Relaxed crystal structures

KFeB3As (I4/mmm), relaxed in r2SCAN:
{"group": "I4/mmm", "cell": {"a": 4.258, "c": 18.47}, "sites": [["K", "4e", 0, 0, 0.3964], ["Fe", "4d", 0, 0.5, 0.25], ["As", "4e", 0, 0, 0.1784], ["B", "4e", 0, 0, 0.0636], ["B", "8i", 0.2989, 0, 0]]}

Fe5B12N12S5 (C2/m), relaxed in r2SCAN:
{"group": "C2/m", "cell": {"a": 26.115, "b": 5.032, "c": 13.253, "beta": 95.88}, "sites": [["Fe", "4g", 0, 0.25, 0], ["Fe", "8j", 0.0999, 0.25, -0.0002], ["Fe", "8j", 0.2, 0.25, -0.0001], ["S", "4i", 0.0554, 0, 0.1025], ["S", "4i", 0.1447, 0, 0.8974], ["S", "4i", 0.2553, 0, 0.1025], ["S", "4i", 0.3448, 0, 0.8977], ["S", "4i", 0.4554, 0, 0.1027], ["B", "4i", 0.1321, 0, 0.3686], ["B", "4i", 0.2988, 0, 0.3699], ["B", "4i", 0.4654, 0, 0.369], ["B", "4i", 0.6321, 0, 0.3691], ["B", "4i", 0.7988, 0, 0.3705], ["B", "4i", 0.9654, 0, 0.3692], ["B", "8j", 0.0487, 0.25, 0.3686], ["B", "8j", 0.2155, 0.2501, 0.3697], ["B", "8j", 0.3821, 0.2501, 0.37], ["N", "4i", 0.021, 0, 0.3687], ["N", "4i", 0.1876, 0, 0.3687], ["N", "4i", 0.3543, 0, 0.3695], ["N", "4i", 0.521, 0, 0.3687], ["N", "4i", 0.6877, 0, 0.3702], ["N", "4i", 0.8544, 0, 0.371], ["N", "8j", 0.1043, 0.25, 0.3685], ["N", "8j", 0.271, 0.25, 0.37], ["N", "8j", 0.4377, 0.25, 0.3693]]}

Fe5B12N12Se5 (P-1), relaxed in r2SCAN:
{"group": "P-1", "cell": {"a": 13.274, "b": 5.029, "c": 13.954, "alpha": 88.63, "beta": 93.28, "gamma": 79.1}, "sites": [["Fe", "2i", 0.9976, 0.2611, 1.0123], ["Fe", "2i", 0.1927, 0.6309, 0.9931], ["Fe", "2i", 0.4023, 0.02, 0.9833], ["Fe", "2i", 0.5939, 0.4667, 0.9997], ["Fe", "2i", 0.8063, 0.883, 1.0155], ["Se", "2i", 0.1084, 0.9322, 0.1123], ["Se", "2i", 0.3041, 0.3078, 0.1001], ["Se", "2i", 0.5027, 0.7515, 0.1178], ["Se", "2i", 0.7073, 0.1759, 0.1214], ["Se", "2i", 0.9105, 0.5659, 0.1234], ["B", "2i", 0.2694, 0.8736, 0.3739], ["B", "2i", 0.2694, 0.3736, 0.374], ["B", "2i", 0.603, 0.7066, 0.3774], ["B", "2i", 0.603, 0.2065, 0.378], ["B", "2i", 0.9363, 0.54, 0.3772], ["B", "2i", 0.9363, 0.0399, 0.3773], ["B", "2i", 0.1028, 0.2068, 0.3749], ["B", "2i", 0.1028, 0.7069, 0.375], ["B", "2i", 0.4362, 0.0402, 0.3752], ["B", "2i", 0.4362, 0.5401, 0.3753], ["B", "2i", 0.7698, 0.8732, 0.3787], ["B", "2i", 0.7698, 0.3731, 0.3787], ["N", "2i", 0.0473, 0.9845, 0.3758], ["N", "2i", 0.0474, 0.4845, 0.3756], ["N", "2i", 0.3806, 0.818, 0.3742], ["N", "2i", 0.3807, 0.318, 0.3746], ["N", "2i", 0.7142, 0.6509, 0.3781], ["N", "2i", 0.7143, 0.1508, 0.3795], ["N", "2i", 0.2139, 0.1514, 0.3739], ["N", "2i", 0.2139, 0.6513, 0.3739], ["N", "2i", 0.5475, 0.9844, 0.3768], ["N", "2i", 0.5475, 0.4843, 0.377], ["N", "2i", 0.8808, 0.8176, 0.378], ["N", "2i", 0.8808, 0.3176, 0.378]]}

NiFe5B16N16S6 (C2), relaxed in r2SCAN:
{"group": "C2", "cell": {"a": 17.229, "b": 5.026, "c": 13.094, "beta": 84.1}, "sites": [["Ni", "2a", 0, 0.1839, 0], ["Fe", "2a", 0, 0.6838, 0], ["Fe", "4c", 0.1638, 0.1842, 0.0001], ["Fe", "4c", 0.1638, 0.6842, -0.0001], ["S", "4c", 0.0727, -0.0658, 0.0989], ["S", "4c", 0.2576, -0.0654, 0.9024], ["S", "4c", 0.4119, -0.0665, 0.0989], ["B", "4c", 0.1765, 0, 0.3686], ["B", "4c", 0.1765, 0.5, 0.3681], ["B", "4c", 0.4266, 0, 0.3673], ["B", "4c", 0.4266, 0.5, 0.3671], ["B", "4c", 0.0516, 0.2499, 0.3677], ["B", "4c", 0.0516, 0.7501, 0.3676], ["B", "4c", 0.3015, 0.2499, 0.3681], ["B", "4c", 0.3016, 0.75, 0.3678], ["N", "4c", 0.093, 0, 0.3687], ["N", "4c", 0.0931, 0.5, 0.3673], ["N", "4c", 0.343, 0, 0.3682], ["N", "4c", 0.3431, 0.5, 0.367], ["N", "4c", 0.218, 0.2499, 0.3687], ["N", "4c", 0.218, 0.75, 0.368], ["N", "4c", 0.4681, 0.25, 0.3671], ["N", "4c", 0.4681, 0.75, 0.3671]]}

Fe5B12N12Se2S3 (P1), relaxed in r2SCAN:
{"group": "P1", "cell": {"a": 5.031, "b": 13.26, "c": 13.916, "alpha": 78.62, "beta": 87.19, "gamma": 79.07}, "sites": [["Fe", "1a", 0, 0, 0], ["Fe", "1a", 0.0855, 0.811, 0.993], ["Fe", "1a", 0.2188, 0.6021, 0.009], ["Fe", "1a", 0.3252, 0.3967, 0.0046], ["Fe", "1a", 0.4185, 0.207, 0.0029], ["Fe", "1a", 0.5183, 0.0001, 0.0052], ["Fe", "1a", 0.6101, 0.8043, 0.0008], ["Fe", "1a", 0.7046, 0.6023, 0.0056], ["Fe", "1a", 0.807, 0.3966, 0.0046], ["Fe", "1a", 0.9018, 0.2068, 0.0035], ["B", "1a", 0.0294, 0.5695, 0.375], ["B", "1a", 0.0296, 0.0707, 0.3696], ["B", "1a", 0.0762, 0.4077, 0.6266], ["B", "1a", 0.0763, 0.9087, 0.6225], ["B", "1a", 0.1962, 0.2373, 0.3697], ["B", "1a", 0.1962, 0.7362, 0.375], ["B", "1a", 0.243, 0.0754, 0.6219], ["B", "1a", 0.2429, 0.5741, 0.6276], ["B", "1a", 0.3629, 0.4035, 0.3722], ["B", "1a", 0.3629, 0.9034, 0.3725], ["B", "1a", 0.4096, 0.2415, 0.6244], ["B", "1a", 0.4095, 0.7413, 0.6255], ["B", "1a", 0.5294, 0.5695, 0.3753], ["B", "1a", 0.5296, 0.0707, 0.3696], ["B", "1a", 0.5763, 0.4076, 0.627], ["B", "1a", 0.5763, 0.9086, 0.6226], ["B", "1a", 0.6963, 0.2373, 0.3697], ["B", "1a", 0.6961, 0.7361, 0.3754], ["B", "1a", 0.743, 0.0754, 0.6221], ["B", "1a", 0.7429, 0.5741, 0.6276], ["B", "1a", 0.8628, 0.4034, 0.3724], ["B", "1a", 0.8628, 0.9035, 0.372], ["B", "1a", 0.9096, 0.2416, 0.6243], ["B", "1a", 0.9096, 0.7413, 0.6257], ["N", "1a", 0.0208, 0.0201, 0.6211], ["N", "1a", 0.0206, 0.5187, 0.6276], ["N", "1a", 0.0851, 0.4588, 0.3729], ["N", "1a", 0.0852, 0.9592, 0.3708], ["N", "1a", 0.1874, 0.1863, 0.6231], ["N", "1a", 0.1873, 0.6856, 0.6267], ["N", "1a", 0.2519, 0.1263, 0.369], ["N", "1a", 0.2517, 0.625, 0.3752], ["N", "1a", 0.354, 0.3524, 0.626], ["N", "1a", 0.354, 0.853, 0.6232], ["N", "1a", 0.4184, 0.7917, 0.375], ["N", "1a", 0.4185, 0.2928, 0.3699], ["N", "1a", 0.5207, 0.02, 0.6215], ["N", "1a", 0.5206, 0.5187, 0.6278], ["N", "1a", 0.5851, 0.4587, 0.3735], ["N", "1a", 0.5852, 0.9592, 0.371], ["N", "1a", 0.6874, 0.1862, 0.6237], ["N", "1a", 0.6873, 0.6856, 0.6267], ["N", "1a", 0.7519, 0.1263, 0.369], ["N", "1a", 0.7516, 0.6248, 0.3762], ["N", "1a", 0.854, 0.3524, 0.6257], ["N", "1a", 0.854, 0.8529, 0.6235], ["N", "1a", 0.9185, 0.2927, 0.3703], ["N", "1a", 0.9184, 0.7919, 0.3738], ["Se", "1a", 0.2998, 0.8784, 0.1165], ["Se", "1a", 0.398, 0.7283, 0.8851], ["Se", "1a", 0.7963, 0.9339, 0.8719], ["Se", "1a", 0.9136, 0.6778, 0.1191], ["S", "1a", 0.0166, 0.5221, 0.9069], ["S", "1a", 0.1102, 0.2801, 0.1063], ["S", "1a", 0.2136, 0.1249, 0.9041], ["S", "1a", 0.5123, 0.4779, 0.1066], ["S", "1a", 0.6157, 0.3274, 0.8878], ["S", "1a", 0.7086, 0.0829, 0.1037]]}

CoFe4B12N12Se3S2 (C2/m), relaxed in r2SCAN:
{"group": "C2/m", "cell": {"a": 26.012, "b": 5.043, "c": 13.675, "beta": 94.26}, "sites": [["Co", "4g", 0, 0.2499, 0], ["Fe", "8j", 0.0998, 0.25, -0.0003], ["Fe", "8j", 0.1994, 0.25, -0.0002], ["Se", "4i", 0.0554, 0, 0.1146], ["S", "4i", 0.146, 0, 0.9004], ["Se", "4i", 0.2543, 0, 0.1141], ["S", "4i", 0.3463, 0, 0.9008], ["Se", "4i", 0.4538, 0, 0.1149], ["B", "4i", 0.1341, 0, 0.3726], ["B", "4i", 0.3008, 0, 0.3739], ["B", "4i", 0.4675, 0, 0.3743], ["B", "4i", 0.6341, 0, 0.3728], ["B", "4i", 0.8009, 0, 0.3742], ["B", "4i", 0.9675, 0, 0.3745], ["B", "8j", 0.0508, 0.25, 0.3735], ["B", "8j", 0.2175, 0.2501, 0.3732], ["B", "8j", 0.3842, 0.2501, 0.3744], ["N", "4i", 0.0231, 0, 0.3741], ["N", "4i", 0.1897, 0, 0.3724], ["N", "4i", 0.3564, 0, 0.3738], ["N", "4i", 0.5231, 0, 0.3737], ["N", "4i", 0.6898, 0, 0.3731], ["N", "4i", 0.8565, 0, 0.3747], ["N", "8j", 0.1064, 0.25, 0.3728], ["N", "8j", 0.2731, 0.25, 0.3738], ["N", "8j", 0.4398, 0.25, 0.3746]]}
